Relaxed crystal structures

LiCePO (P4/nmm), relaxed in r2SCAN:
{"group": "P4/nmm", "origin": 2, "cell": {"a": 3.855, "c": 8.681}, "sites": [["Li", "2a", 0.75, 0.25, 0], ["Ce", "2c", 0.25, 0.25, 0.352], ["P", "2c", 0.25, 0.25, 0.8141], ["O", "2b", 0.75, 0.25, 0.5]]}

LiP2 (C2/m), relaxed in r2SCAN:
{"group": "C2/m", "cell": {"a": 9.968, "b": 3.293, "c": 8.181, "beta": 124.99}, "sites": [["Li", "4i", 0.3031, 0, 0.3262], ["P", "4i", 0.5582, 0, 0.2846], ["P", "4i", 0.9304, 0, 0.0686]]}

LiP4 (C2/m), relaxed in r2SCAN:
{"group": "C2/m", "cell": {"a": 13.357, "b": 3.296, "c": 9.019, "beta": 94.89}, "sites": [["Li", "4i", 0.6247, 0, 0.4591], ["P", "4i", 0.7923, 0, 0.3397], ["P", "4i", 0.3221, 0, 0.1874], ["P", "4i", 0.4908, 0, 0.2327], ["P", "4i", 0.0533, 0, 0.1039]]}

LiP2 (P2/m), relaxed in r2SCAN:
{"group": "P2/m", "cell": {"a": 5.279, "b": 3.251, "c": 6.722, "beta": 87.63}, "sites": [["Li", "1d", 0.5, 0, 0], ["Li", "1g", 0.5, 0, 0.5], ["P", "2m", 0.0188, 0, 0.1677], ["P", "2n", 0.755, 0.5, 0.2458]]}

LiP5 (Cmc21), relaxed in r2SCAN:
{"group": "Cmc2_1", "cell": {"a": 3.415, "b": 14.906, "c": 10.166}, "sites": [["Li", "4a", 0, 0.6526, 0.673], ["P", "4a", 0, 0.8583, 0.0013], ["P", "4a", 0, -0.0043, 0.9447], ["P", "4a", 0, 0.801, 0.8087], ["P", "4a", 0, 0.503, 0.7995], ["P", "4a", 0, 0.369, 0.7016]]}

LiP2 (C2/m), relaxed in r2SCAN:
{"group": "C2/m", "cell": {"a": 13.403, "b": 3.273, "c": 5.442, "beta": 107.19}, "sites": [["Li", "4i", 0.3314, 0, 0.2838], ["P", "4i", 0.6564, 0, 0.2348], ["P", "4i", 0.0801, 0, 0.9782]]}

LiP2 (C2/m), relaxed in r2SCAN:
{"group": "C2/m", "cell": {"a": 12.522, "b": 3.28, "c": 5.99, "beta": 104.85}, "sites": [["Li", "4i", 0.1615, 0, 0.6641], ["P", "4i", 0.632, 0, 0.2923], ["P", "4i", 1.0131, 0, 0.1913]]}

LiP5 (Amm2), relaxed in r2SCAN:
{"group": "Amm2", "cell": {"a": 3.398, "b": 7.003, "c": 11.726}, "sites": [["Li", "2b", 0.5, 0, 0.21], ["P", "2a", 0, 0, 0.0639], ["P", "4d", 0, 0.2317, 0.9468], ["P", "4e", 0.5, 0.1617, 0.8277]]}

Li2Ce3P2O4 (I4/mmm), relaxed in r2SCAN:
{"group": "I4/mmm", "cell": {"a": 3.851, "c": 22.838}, "sites": [["Ce", "2a", 0, 0, 0], ["Ce", "4e", 0, 0, 0.3842], ["O", "8g", 0, 0.5, 0.0595], ["P", "4e", 0, 0, 0.1793], ["Li", "4d", 0, 0.5, 0.25]]}

LiP4 (C2/m), relaxed in r2SCAN:
{"group": "C2/m", "cell": {"a": 10.361, "b": 3.299, "c": 12.396, "beta": 114.97}, "sites": [["Li", "4i", 0.3329, 0, 0.3991], ["P", "4i", 0.5939, 0, 0.3715], ["P", "4i", -0.0036, 0, 0.2433], ["P", "4i", 0.1637, 0, 0.1737], ["P", "4i", 0.6198, 0, 0.0441]]}
